Relaxed surfaces of Sr3Cu2F12 (Ia-3d)

Miller indices refer to the conventional cell with roughly a = 12.7 Å. A slab's termination, or an adsorbate's site, needn't be the most stable one. Unless it was free, the lattice is the bulk crystal's, which may come from another functional.

A (100) slab (16 Cu, 96 F and 24 Sr atoms), relaxed in r2SCAN:
136
Lattice="12.6985 0 0 0 12.6985 0 0 0 28.4122" pbc="T T F"
F 5.641 7.336 7.625
F 7.06 11.714 7.627
F 8.716 8.585 7.823
Sr 6.35 9.525 7.817
F 3.985 10.465 7.826
F 3.49 1.971 8.566
F 9.213 4.377 8.567
F 2.694 8.251 8.807
F 10.009 10.798 8.807
F 7.951 2.177 8.961
F 4.752 4.172 8.96
F 11.246 8.318 9.024
F 1.456 10.73 9.026
Cu 9.567 2.834 9.326
Cu 3.135 3.516 9.322
Cu 9.513 9.105 9.405
Cu 3.189 9.943 9.407
F 1.487 2.934 9.531
F 11.213 3.415 9.538
Sr 4.542 6.784 9.517
Sr 8.16 12.263 9.519
Sr 1.741 0.425 9.588
Sr 10.963 5.925 9.586
F 4.872 9.203 9.864
F 7.829 9.844 9.863
F 9.973 1.255 10.034
F 2.726 5.095 10.028
F 9.207 7.387 10.262
F 3.495 11.66 10.266
F 6.584 5.74 10.75
F 0.327 6.82 10.714
Sr 0.001 9.524 10.706
F 12.374 12.228 10.715
F 6.116 0.608 10.75
Sr 6.349 3.174 10.897
F 2.414 9.455 11.115
F 10.287 9.591 11.114
F 3.984 3.005 11.242
F 8.712 3.344 11.245
F 1.669 0.512 11.994
F 11.031 5.837 11.992
F 4.615 6.754 12.006
F 8.084 12.292 12.007
F 7.104 8.103 12.248
F 5.595 10.943 12.249
F 11.91 1.814 12.29
F 0.789 4.535 12.289
Cu 12.592 0.058 12.534
Cu 0.108 6.291 12.533
Cu 6.4 6.366 12.539
Cu 6.299 12.68 12.539
Sr 9.388 1.628 12.713
Sr 3.31 4.722 12.712
Sr 9.645 7.863 12.689
Sr 3.054 11.184 12.692
F 12.145 8.052 12.764
F 0.554 10.995 12.765
F 6.915 1.732 12.899
F 5.783 4.615 12.898
F 4.561 0.376 13.21
F 8.138 5.972 13.209
F 1.839 6.704 13.178
F 10.86 12.344 13.178
F 2.502 2.877 14.116
F 10.197 3.472 14.118
F 3.813 9.29 14.098
F 8.886 9.756 14.097
Sr 6.349 9.523 14.15
F 0.233 0.638 14.315
Sr 0 3.174 14.262
F 12.466 5.71 14.315
F 6.052 7.021 14.295
F 6.647 12.025 14.295
F 9.148 1.385 15.204
F 3.552 4.963 15.202
F 9.879 7.684 15.233
F 2.821 11.362 15.236
F 4.908 2.608 15.513
F 7.791 3.74 15.514
F 1.472 8.97 15.649
F 11.227 10.077 15.647
Sr 4.803 0.135 15.7
Sr 7.896 6.213 15.7
Sr 1.661 6.47 15.722
Sr 11.039 12.577 15.722
Cu 9.542 3.124 15.874
Cu 3.157 3.224 15.872
Cu 9.467 9.416 15.878
Cu 3.233 9.63 15.88
F 7.711 8.734 16.122
F 4.989 10.311 16.123
F 11.278 2.42 16.164
F 1.421 3.929 16.163
F 2.769 1.439 16.404
F 9.929 4.909 16.407
F 3.687 7.855 16.42
F 9.012 11.19 16.418
F 6.52 0.811 17.169
F 6.181 5.539 17.17
F 12.63 7.109 17.298
F 0.068 11.934 17.299
Sr 6.349 3.174 17.516
F 8.915 2.94 17.663
F 3.783 3.407 17.662
F 9.995 9.196 17.697
Sr -0.001 9.522 17.707
F 2.705 9.848 17.699
F 10.561 0.317 18.149
F 2.137 6.029 18.148
F 8.269 6.798 18.386
F 4.429 12.25 18.377
F 0.319 1.694 18.549
F 12.378 4.651 18.549
Sr 3.599 7.783 18.826
Sr 9.098 11.26 18.825
Sr 2.738 1.364 18.892
Sr 9.959 4.983 18.895
F 6.108 8.037 18.884
F 6.588 11.008 18.872
Cu 12.278 0.01 19.007
Cu 0.419 6.335 19.006
Cu 6.69 6.389 19.091
Cu 6.007 12.655 19.087
F 1.206 8.068 19.387
F 11.491 10.976 19.388
F 5.351 1.572 19.452
F 7.347 4.772 19.452
F 11.425 6.831 19.606
F 1.273 12.214 19.606
F 7.55 0.308 19.847
F 5.145 6.032 19.845
F 11.757 0.808 20.588
Sr 0 3.173 20.595
F 0.94 5.538 20.588
F 2.189 2.464 20.785
F 10.51 3.884 20.787

A (110) slab (16 Cu, 96 F and 24 Sr atoms), relaxed in r2SCAN with the first 72 atoms held:
136
Lattice="10.9973 0 0 -3.6658 10.3683 0 0 0 33.12" pbc="T T F"
F 5.078 0.713 11.951
F -3.246 9.655 11.951
F -0.631 5.163 12.19
F 2.464 5.205 12.19
Sr 0.916 3.24 12.541
Sr 0.916 7.128 12.541
F 10.185 1.403 12.67
F 2.645 8.965 12.67
F 4.867 3.919 12.908
F 7.963 3.898 12.944
F 7.963 6.45 12.908
F 4.867 6.471 12.944
F 1.594 1.009 13.424
F 0.239 9.359 13.424
Cu 0 0 13.663
Cu 5.499 0 13.663
Cu -1.833 5.184 13.663
Cu 3.666 5.184 13.663
F 7.092 1.009 13.901
F 5.738 9.359 13.901
F -0.631 3.919 14.418
F 2.464 3.898 14.382
F 2.464 6.45 14.418
F -0.631 6.471 14.382
F 4.686 1.403 14.656
F -2.853 8.965 14.656
Sr 6.415 3.24 14.785
Sr 6.415 7.128 14.785
F 4.867 5.163 15.136
F 7.963 5.205 15.136
F 10.577 0.713 15.375
F 2.253 9.655 15.375
Sr 8.248 0 15.908
Sr 0.916 5.184 15.908
F 8.144 2.434 16.441
F 4.686 7.935 16.441
F 2.253 1.466 16.679
F -0.42 8.902 16.679
Sr 4.582 0.648 17.03
Sr -2.749 9.72 17.03
F 5.738 2.89 17.159
F 7.092 7.478 17.159
F 0.239 3.303 17.398
F 2.645 4.154 17.434
F -0.812 6.214 17.434
F 1.594 7.065 17.398
F 6.911 0.753 17.914
F 5.919 9.615 17.914
Cu 1.833 2.592 18.153
Cu 7.332 2.592 18.153
Cu 0 7.776 18.153
Cu 5.499 7.776 18.153
F 7.752 4.431 18.391
F 5.078 5.937 18.391
F 1.021 1.03 18.871
F 3.427 1.881 18.907
F -1.594 8.487 18.907
F 0.812 9.338 18.871
F 8.925 2.294 19.146
F 3.905 8.074 19.146
Sr -0.916 4.536 19.275
Sr 2.749 5.832 19.275
F 1.413 3.718 19.626
F 0.42 6.65 19.626
F 6.519 2.751 19.864
F 6.311 7.618 19.864
Sr 2.749 0 20.397
Sr 6.415 5.184 20.397
F 4.086 4.471 20.93
F 8.744 5.897 20.93
F 9.796 0.021 21.169
F 3.035 10.347 21.169
F 6.925 3.892 7.717
F 5.907 6.476 7.716
F 3.174 2.236 8.134
F -1.338 8.13 8.132
Sr 4.505 4.379 8.272
Sr 8.327 5.988 8.272
F 8.995 2.089 8.447
F 3.836 8.279 8.446
F 6.412 1.241 8.483
F 6.419 9.128 8.483
F 2.063 4.246 8.867
F -0.229 6.121 8.869
Cu 1.756 2.534 9.135
Cu 0.079 7.833 9.135
Cu 7.389 2.667 9.157
Cu 5.442 7.701 9.156
F 1.389 0.794 9.282
F 0.446 9.573 9.281
F 8.188 4.263 9.916
F 4.643 6.104 9.915
F 0.249 2.857 10.033
F 5.765 3.345 9.973
F 7.066 7.023 9.972
F 1.585 7.511 10.034
Sr 10.033 0.553 10.194
Sr 2.798 9.815 10.194
F 7.798 1.507 10.614
F 5.033 8.86 10.613
F 2.593 2.34 11.093
F -0.76 8.028 11.092
Sr 2.75 0 11.511
Sr 6.415 5.185 11.474
Sr 8.239 1.958 21.462
Sr 4.591 8.409 21.473
F -1.045 3.702 21.561
F 2.878 6.667 21.562
F 4.348 1.25 21.882
F -2.518 9.117 21.884
F 1.209 1.286 21.981
F 0.628 9.082 21.99
F 7.545 4.102 22.357
F 5.285 6.264 22.359
Cu 9.15 5.112 22.623
Cu 3.678 5.255 22.623
Cu 0.003 0.013 22.66
F 2.081 4.227 22.723
F -0.25 6.138 22.725
Cu 1.832 10.361 22.663
F 6.745 1.269 23.442
F 9.762 1.263 23.463
F 3.08 9.123 23.475
F 6.083 9.117 23.453
F 4.485 3.856 23.554
F 8.342 6.511 23.551
Sr 2.83 2.118 23.748
Sr -1 8.249 23.748
F 4.344 0.06 24.171
F -1.322 4.255 24.194
F 3.148 6.11 24.193
F -2.504 10.317 24.167
Sr 0.914 5.183 24.69
Sr 8.251 0.023 24.753
F 1.723 3.131 25.482
F 0.092 7.229 25.486
